Relaxed structures: amorphous Sn49Zn37W14 oxide

A learned potential made each cell by melting and quenching, and DFT then relaxed it at 0 K.

A cell of the glass, with its volume free (O64Sn18W5Zn13), relaxed in r2SCAN+rVV10:
100
Lattice="10.9772 0 0 0 10.9772 0 0 0 10.9772" pbc="T T T"
O 6.831 5.772 0.102
O 4.836 7.436 0.28
O 2.001 7.455 0.449
O 8.929 0.276 0.549
Zn 3.404 8.754 0.64
O 6.27 0.87 0.737
O 10.877 9.419 0.66
W 7.986 4.513 0.81
O 1.107 4.804 0.758
O 8.757 2.849 0.933
O 3.313 2.606 1.058
Sn 5.021 5.711 1.197
O 2.744 10.929 1.162
O 0.726 2.039 1.338
Zn 5.231 2.372 1.609
Zn 7.326 10.506 1.566
O 10.245 7.113 1.808
O 6.099 4.088 1.937
Sn 10.105 1.045 1.973
Sn 1.231 6.523 2.012
Sn 2.009 3.634 2.215
O 3.312 5.41 2.195
O 8.211 9.04 2.261
O 4.337 9.336 2.27
O 8.397 5.156 2.44
O 5.866 6.665 2.793
W 9.894 8.622 2.779
W 3.452 10.907 2.887
O 10.497 10.37 3.037
O 4.799 1.034 3.067
O 1.045 8.282 3.143
O 8.759 1.57 3.26
O 1.168 5.146 3.472
Zn 4.793 8.012 3.598
O 2.1 0.753 3.785
Sn 6.75 5.266 3.815
O 2.989 3.232 3.902
O 7.283 3.413 4.222
O 0.133 2.128 4.336
O 3.208 7.048 4.353
O 9.608 7.964 4.418
O 3.398 9.762 4.511
Sn 9.245 2.926 4.624
Sn 3.106 5.063 4.625
Sn 1.765 8.431 4.979
O 5.904 8.851 4.978
O 5.176 4.643 5.092
O 10.009 4.642 5.175
O 7.627 6.226 5.322
W 1.043 1.068 5.534
O 0.979 10.232 5.617
Sn 6.339 3.01 5.926
Sn 9.587 6.409 5.985
O 5.307 1.365 6.189
O 0.516 7.255 6.217
Zn 6.991 7.852 6.196
Sn 4.546 9.525 6.228
O 8.322 2.312 6.27
O 2.312 2.048 6.461
O 2.358 5.167 6.484
O 2.947 8.314 6.642
O 10.823 1.273 6.835
O 8.613 7.826 7.286
O 3.46 10.743 7.321
Sn 3.963 1.647 7.607
Sn 1.98 6.828 7.647
O 5.848 8.878 7.638
Zn 8.756 3.467 7.788
O 6.729 3.575 7.777
O 9.305 5.339 7.789
O 4.048 3.582 8
Zn 2.052 3.882 7.973
O 6.353 6.147 8.529
Zn 7.796 9.721 8.588
Zn 10.819 1.203 8.773
O 3.657 6.77 8.78
O 1.333 8.509 8.849
O 1.237 5.457 8.945
Zn 2.654 9.933 8.858
Sn 8.345 6.638 9.036
O 9.722 10.191 8.989
O 6.916 0.398 9.096
Sn 5.533 4.393 9.133
O 9.372 2.372 9.257
Sn 5.327 7.806 9.347
O 1.208 2.744 9.428
O 3.814 1.275 9.587
O 1.17 0.017 9.732
O 9.997 7.574 9.811
O 7.319 8.26 9.798
W 10.864 9.117 9.903
O 4.228 9.498 9.917
Zn 0.033 4.315 10.13
Zn 5.29 0.093 10.172
Sn 7.891 1.607 10.38
O 6.788 3.346 10.434
Zn 2.613 5.904 10.356
O 9.194 5.13 10.498
O 4.22 4.738 10.571
Sn 2.158 1.495 10.802

A cell of the glass, with its volume free (O65Sn18W5Zn14), relaxed in r2SCAN+rVV10:
102
Lattice="10.8559 0 0 0 10.8559 0 0 0 10.8559" pbc="T T T"
O 3.402 10.756 0.02
Sn 2.395 2.099 0.156
Zn 8.788 7.358 0.23
Zn 7.161 3.369 0.259
Sn 5.189 0.792 0.463
O 10.019 5.79 0.608
Sn 1.195 5.179 0.736
Zn 2.487 8.131 0.811
O 4.459 8.119 0.761
O 7.382 5.176 1.127
Sn 0.241 10.404 1.071
O 10.062 8.666 1.231
O 5.836 2.535 1.289
O 2.694 3.837 1.262
O 0.995 1.477 1.586
O 7.529 7.821 1.697
O 6.088 10.387 1.765
O 3.612 1.559 1.994
O 1.965 6.608 2.011
Sn 9.104 4.615 2.067
O 8.516 2.759 2.225
O 1.622 9.533 2.294
Sn 4.418 3.416 2.435
O 4.723 5.414 2.358
O 0.234 4.322 2.457
Sn 6.445 6.345 2.543
Sn 8.818 8.995 2.722
O 9.636 10.833 2.736
Zn 2.797 0.045 2.938
Zn 0.884 7.882 3.08
Sn 1.3 2.77 3.221
O 8.106 5.618 3.621
Zn 3.171 6.018 3.6
O 9.928 7.61 3.639
Sn 5.795 9.816 3.618
Sn 8.704 1.537 3.727
O 5.509 7.737 3.754
O 2.877 3.848 3.873
O 5.721 3.354 3.986
O 4.019 10.33 4.219
O 6.843 0.739 4.328
O 10.587 2.134 4.321
O 7.697 9.193 4.318
O 1.903 1.155 4.399
O 1.724 7.091 4.647
Sn 9.054 6.678 5.146
O 8.114 2.82 5.169
O 4.285 5.84 5.246
O 0.984 9.657 5.323
O 9.384 0.27 5.433
W 0.424 0.521 5.423
W 6.325 2.832 5.609
O 10.092 5.013 5.672
Sn 5.265 7.442 5.891
O 5.734 9.47 5.917
Zn 3.515 4.214 5.959
Sn 7.518 10.488 6.045
O 7.409 7.039 6.126
Zn 3.912 10.368 6.145
O 4.53 2.484 6.195
O 10.451 7.615 6.326
W 1.491 7.87 6.312
O 3.318 8.37 6.277
O 1.67 3.821 6.566
O 6.504 4.318 6.59
O 6.666 1.301 6.839
O 0.758 1.013 7.017
W 0.233 4.705 7.149
O 1.744 6.255 7.219
O 3.433 0.367 7.744
O 7.934 9.498 7.665
O 10.258 3.319 7.92
O 5.445 7.017 7.867
O 1.286 8.944 7.916
O 4.016 4.411 8.013
Zn 7.929 7.585 8.01
Zn 4.048 2.237 8.086
Sn 5.931 5.084 8.442
O 8.988 1.012 8.47
O 10.577 5.846 8.55
Zn 7.248 1.884 8.585
Zn 2.913 5.645 8.868
O 7.701 5.949 8.965
O 3.789 8.647 9.053
Sn 2.421 10.219 9.12
O 6.49 3.409 9.291
Zn 0.36 7.742 9.295
O 9.311 8.354 9.503
Sn 8.346 10.195 9.527
Sn 10.312 2.047 9.607
Zn 9.175 4.984 9.626
O 1.218 0.989 9.709
O 6.699 8.591 9.944
O 6.715 0.507 9.981
O 4.104 2.228 10.011
W 5.083 7.818 9.967
O 4.97 5.983 10.103
O 1.853 6.485 10.173
O 0.96 3.504 10.29
O 9.055 3.312 10.519
O 1.265 9.207 10.511
O 9.665 0.342 10.794

A cell of the glass, with its volume free (O62Sn17W5Zn13), relaxed in r2SCAN+rVV10:
97
Lattice="10.7336 0 0 0 10.7336 0 0 0 10.7336" pbc="T T T"
O 3.084 1.757 0.098
O 0.544 0.893 0.193
O 4.898 8.58 0.216
O 7.982 4.182 0.376
O 1.989 4.114 0.481
Zn 9.388 5.549 0.453
O 1.941 9.418 0.544
O 8.003 6.928 0.599
O 7.321 9.57 0.957
O 5.431 0.651 1.067
Sn 0.446 2.788 1.05
Sn 10.729 9.963 1.159
O 3.523 7.037 1.542
O 4.419 3.712 1.587
Sn 7.717 0.826 1.804
O 0.781 7.143 1.887
O 9.416 2.354 2.027
O 10.51 4.758 1.997
Sn 5.481 9.485 1.953
Zn 7.971 3.872 2.328
Zn 4.024 5.44 2.397
Zn 7.529 7.153 2.419
Sn 2.399 8.473 2.404
O 9.33 10.556 2.51
Zn 5.082 2.038 2.578
O 1.315 2.098 2.73
O 6.917 2.373 2.728
O 0.757 9.536 3.017
O 3.758 9.782 2.991
W 0.75 5.825 3.112
O 7.991 5.486 3.2
O 5.934 7.946 3.197
O 2.292 4.764 3.262
O 6.554 10.531 3.36
Zn 10.258 2.026 3.73
O 8.567 8.191 3.924
O 3.946 1.858 4.041
O 5.128 5.412 3.985
O 2.157 7.276 4.058
Sn 2.295 2.949 4.264
Sn 9.832 9.677 4.383
O 10.559 6.343 4.51
O 0.203 3.663 4.701
Zn 4.023 0.05 4.813
Zn 8.546 6.292 4.781
Sn 6.766 8.998 4.817
O 10.422 0.756 5.167
W 4.552 5.616 5.634
O 8.237 10.13 5.65
O 3.197 4.467 5.699
O 7.168 2.893 5.826
O 1.995 1.907 5.889
O 6.885 7.165 5.869
Sn 1.938 7.984 5.93
O 5.337 9.831 5.922
O 3.884 7.219 6.034
O 0.187 9.074 5.98
O 2.658 9.878 5.99
Sn 10.186 3.797 6.546
O 8.984 5.384 6.497
Zn 8.344 0.946 6.647
Sn 1.1 0.252 6.669
O 5.734 5.063 6.918
O 4.615 2.671 7.048
W 6.318 3.052 7.342
Zn 2.684 2.89 7.449
O 9.429 2.259 7.507
O 1.22 6.98 7.454
O 1.054 4.219 7.564
Sn 7.554 6.3 7.561
Zn 4.98 9.39 7.754
O 6.847 1.42 8.026
O 8.818 7.852 8.246
O 1.684 1.361 8.288
O 7.391 4.225 8.465
O 1.096 9.663 8.482
O 4.103 7.832 8.589
Sn 0.044 7.96 8.76
O 6.657 9.702 8.921
O 3.117 4.079 9.015
O 4.154 10.732 9.061
O 6.571 6.89 9.164
Sn 1.22 4.902 9.435
Zn 8.631 2.885 9.679
O 10.446 6.185 9.681
Sn 2.237 0.139 9.776
Sn 5.988 0.66 9.813
O 5.334 2.735 9.757
O 2.236 6.701 10.016
Sn 7.765 8.451 10.029
O 10.469 3.537 10.068
W 3.981 7.134 10.22
Zn 6.717 5.305 10.344
O 4.743 5.463 10.448
O 9.834 8.959 10.407
O 7.826 1.285 10.536
W 3.829 3.357 10.602

A cell of the glass, with its volume free (O64Sn18W5Zn13), relaxed in r2SCAN+rVV10:
100
Lattice="10.8413 0 0 0 10.8413 0 0 0 10.8413" pbc="T T T"
Sn 10.425 3.801 0.429
O 3.169 5.245 0.445
O 5.193 10.575 0.357
O 8.864 5.326 0.542
O 8.548 8.345 0.584
O 2.667 0.571 0.782
O 4.487 2.644 0.778
Zn 9.249 10.129 0.891
Sn 9.971 7.035 1.003
Sn 5.061 4.597 1.084
O 0.511 5.59 1.206
W 3.669 9.822 1.154
Sn 6.123 1.49 1.26
O 1.395 3.045 1.267
O 6.785 3.396 1.428
Zn 6.771 7.677 1.384
O 10.489 0.636 1.538
O 7.875 0.615 1.827
O 6.362 5.902 2.139
Sn 2.105 4.921 2.194
Sn 1.451 1.138 2.312
O 9.503 3.31 2.27
Sn 7.986 4.701 2.347
O 10.613 8.583 2.395
O 4.526 8.735 2.387
O 2.084 9.869 2.529
O 5.205 0.466 2.855
O 3.939 4.663 2.888
O 9.202 6.43 2.907
O 2.282 7.003 2.907
O 7.3 8.677 2.965
Sn 9.31 1.397 3.09
W 1.413 8.378 3.544
O 2.835 1.883 3.562
Sn 5.733 9.551 3.824
O 0.298 1.62 3.907
O 5.987 2.805 3.904
O 0.965 4.638 3.893
Sn 9.058 8.414 3.894
O 9.426 10.345 4.202
O 8.35 4.51 4.381
Sn 4.529 1.615 4.606
Sn 10.148 5.543 4.626
O 0.066 7.512 4.61
Zn 4.334 4.93 4.74
Zn 1.547 2.913 4.76
O 8.515 1.877 4.998
O 2.132 8.977 5.024
O 5.489 8.008 5.147
O 4.525 10.462 5.236
Zn 6.724 6.583 5.272
O 8.506 7.195 5.406
Sn 7.078 3.287 5.527
O 7.17 9.981 5.508
O 3.718 3.276 5.596
O 5.995 4.962 5.734
O 3.041 6.238 5.703
Sn 8.799 0.213 6.11
O 5.889 1.705 6.285
Zn 2.802 9.992 6.522
O 2.674 1.022 6.628
O 1.196 3.109 6.634
O 10.167 5.276 6.551
Sn 5.68 9.316 6.743
O 10.595 10.541 6.724
Zn 9.064 6.685 7.279
O 3.827 8.553 7.297
W 3.247 6.71 7.392
Sn 3.066 3.059 7.472
Sn 0.885 1.142 7.554
O 7.322 3.123 7.709
Zn 10.669 3.947 7.835
O 4.967 6.348 7.843
O 7.842 0.465 7.878
O 10.026 2.087 7.875
O 10.065 8.183 7.866
O 2.85 4.954 8.146
W 6.226 1.662 8.226
O 6.772 8.44 8.171
O 5.304 10.768 8.151
O 1.802 7.267 8.401
O 1.611 10.046 8.445
O 4.687 2.6 8.576
O 8.058 5.835 8.62
O 1.975 2.196 9.008
W 0.244 8.992 9.032
Sn 6.385 6.674 9.19
Zn 9.073 1.196 9.288
Zn 7.814 4.136 9.63
O 0.271 4.638 9.576
Zn 5.926 9.592 9.656
Zn 1.894 5.63 9.826
O 10.008 10.284 9.76
O 6.681 1.501 10.009
O 6.031 4.949 10.175
O 9.002 2.777 10.35
O 0.406 7.928 10.501
Zn 2.938 2.263 10.607
O 5.789 7.898 10.618
O 3.098 8.728 10.826

A cell of the glass, with its volume free (O65Sn18W5Zn14), relaxed in r2SCAN+rVV10:
102
Lattice="10.854 0 0 0 10.854 0 0 0 10.854" pbc="T T T"
O 7.604 4.784 0.077
O 2.108 5.127 0.332
Sn 0.52 3.87 0.616
O 4.695 3.831 0.748
O 6.97 0.175 0.766
O 2.95 7.702 0.798
Sn 8.085 9.302 0.884
Sn 0.761 0.845 1.028
Sn 4.747 0.055 1.104
O 9.013 7.518 1.11
O 10.237 2.328 1.209
Zn 1.799 9.059 1.402
O 9.642 10.665 1.433
O 10.174 5.23 1.629
O 4.941 6.273 1.623
O 2.726 0.039 1.677
Sn 6.364 4.655 1.695
Zn 8.437 1.586 1.79
Sn 3.361 4.744 1.923
O 5.242 9.059 2.001
Zn 10.501 7.14 2.324
O 1.678 3.677 2.431
O 7.676 3.294 2.48
O 0.392 8.831 2.683
W 4.273 7.734 2.803
O 5.353 0.866 2.941
O 7.546 5.898 2.867
O 7.918 9.089 2.964
O 0.656 0.734 3.213
O 2.803 6.25 3.178
O 4.866 4.173 3.311
Sn 9.084 4.703 3.359
Sn 9.881 10.193 3.416
O 3.024 8.796 3.528
O 8.435 0.794 3.669
Zn 6.79 10.589 3.679
Zn 2.518 10.694 3.66
Zn 7.308 7.487 3.983
O 2.96 1.772 4.056
Sn 1.092 2.662 4.11
O 10.021 3.111 4.075
O 10.44 6.253 4.129
O 5.346 7.387 4.141
Sn 4.877 2.399 4.153
Sn 1.783 6.028 4.891
Zn 8.379 2.241 4.987
O 8.108 4.425 5.244
O 9.719 9.436 5.184
O 1.597 4.178 5.334
O 5.955 9.905 5.264
O 6.422 2.339 5.429
O 3.021 10.529 5.634
O 8.057 6.987 5.746
O 1.169 7.708 5.743
O 1.114 1.582 5.93
Sn 10.007 7.627 5.872
O 3.952 2.711 6.095
O 3.438 6.411 6.143
W 2.805 1.225 6.471
O 9.06 1.491 6.613
W 8.021 5.313 6.838
O 9.981 5.783 6.817
Zn 2.619 8.147 6.89
W 5.612 9.834 7.006
O 6.099 4.924 7.122
O 5.064 0.778 7.284
Sn 5.703 2.761 7.338
O 6.362 8.147 7.338
O 4.024 9.214 7.544
O 9.674 8.419 7.716
O 8.6 3.934 7.781
Sn 3.978 5.42 7.775
W 10.193 1.51 7.974
O 0.478 2.874 8.02
Zn 0.255 4.773 8.011
O 0.18 10.773 8.078
O 2.631 0.873 8.189
O 6.969 10.315 8.302
O 1.969 5.578 8.352
O 4.177 3.594 8.493
O 8.165 6.405 8.725
Sn 7.816 8.428 8.662
O 1.897 8.49 8.738
O 6.786 2.436 8.903
Sn 0.009 9.091 9.235
O 4.141 6.639 9.337
Zn 2.972 10.157 9.317
O 9.284 1.646 9.501
Zn 6.477 0.74 9.718
Zn 8.254 3.377 9.702
O 10.222 4.525 9.898
O 9.036 9.494 9.932
Sn 2.159 6.782 9.984
Zn 3.603 2.805 10.195
O 0.129 7.216 10.196
O 4.434 9.673 10.38
O 4.762 1.359 10.505
O 6.89 8.166 10.489
Sn 9.131 6.102 10.582
Zn 5.004 7.845 10.567
O 1.104 10.154 10.627
O 1.739 2.337 10.828

A cell of the glass, with its volume free (O62Sn17W5Zn13), relaxed in r2SCAN+rVV10:
97
Lattice="10.6949 0 0 0 10.6949 0 0 0 10.6949" pbc="T T T"
Sn 1.703 4.803 0.044
O 7.517 1.583 0.128
O 2.092 8.087 0.302
O 2.324 0.528 0.502
O 6.281 3.961 0.524
W 8.122 8.52 0.465
Sn 6.342 6.008 0.6
O 1.106 2.972 0.665
O 0.067 5.627 0.772
O 5.426 0.255 1.08
O 3.815 3.179 1.064
O 6.373 8.013 1.103
Sn 3.74 9.94 1.064
O 8.285 6.402 1.206
O 2.772 5.556 1.554
Sn 7.232 2.575 1.79
O 8.666 9.509 1.802
Sn 2.292 1.978 1.953
O 8.935 3.511 2.072
Sn 2.056 7.298 2.312
O 3.777 8.376 2.28
O 5.46 5.898 2.389
Sn 9.57 5.423 2.535
Sn 4.345 4.339 2.714
O 3.376 0.446 2.93
Zn 5.519 7.902 2.943
Zn 5.336 0.741 3.031
O 5.668 2.642 2.977
O 1.284 9.052 2.969
O 8.226 1.259 3.082
O 0.882 1.224 3.212
O 0.31 6.685 3.309
Sn 9.914 2.288 3.512
O 2.784 3.347 3.465
O 0.011 4.107 3.693
O 5.911 9.753 3.737
Zn 7.908 10.104 3.665
O 8.032 5.522 3.821
O 2.919 6.243 4.049
Zn 10.442 8.446 4.147
O 8.555 8.399 4.411
Sn 2.145 10.245 4.351
Zn 1.381 5.099 4.518
O 5.117 4.415 4.7
O 5.636 7.416 4.931
Sn 7.667 6.813 5.244
Zn 2.846 2.766 5.254
O 3.615 9.029 5.322
O 9.913 1.797 5.438
O 0.685 9.548 5.505
O 7.324 10.68 5.602
O 2.824 0.912 5.662
Sn 3.663 7.07 5.712
Sn 5.738 9.448 5.786
O 7.068 2.814 5.886
O 9.585 6.211 5.965
O 1.616 3.971 6.228
W 5.74 3.913 6.298
O 1.694 6.721 6.454
Sn 8.335 1.308 6.633
O 6.862 5.494 6.606
O 4.314 2.734 6.665
Zn 0.43 2.581 6.843
O 4.257 5.47 6.829
O 6.964 8.093 6.996
W 0.042 6.581 7.259
Zn 0.509 10.162 7.317
O 5.071 10.413 7.387
Sn 3.621 1.007 7.579
O 9.393 10.604 7.607
Zn 2.608 4.843 7.685
O 9.45 2.707 7.793
O 4.176 7.671 7.866
O 10.115 8.098 7.862
O 1.627 1.268 7.996
Zn 8.289 9.117 8.027
Sn 5.804 6.378 8.202
O 5.811 4.114 8.291
O 7.328 1.503 8.417
O 1.923 9.198 8.388
O 10.461 5.332 8.494
O 2.08 6.31 9.135
O 4.526 1.581 9.316
O 2.745 3.783 9.291
W 2.872 8.045 9.316
W 8.756 2.261 9.51
O 7.302 6.607 9.522
O 7.471 9.582 9.796
Zn 6.118 0.401 9.85
Zn 1.303 1.543 9.889
Sn 4.703 3.521 9.914
O 4.754 5.821 9.98
O 4.262 9.074 10.003
O 10.103 1.281 10.099
O 8.806 3.92 10.091
Zn 9.312 5.886 10.093
O 9.592 7.934 10.358
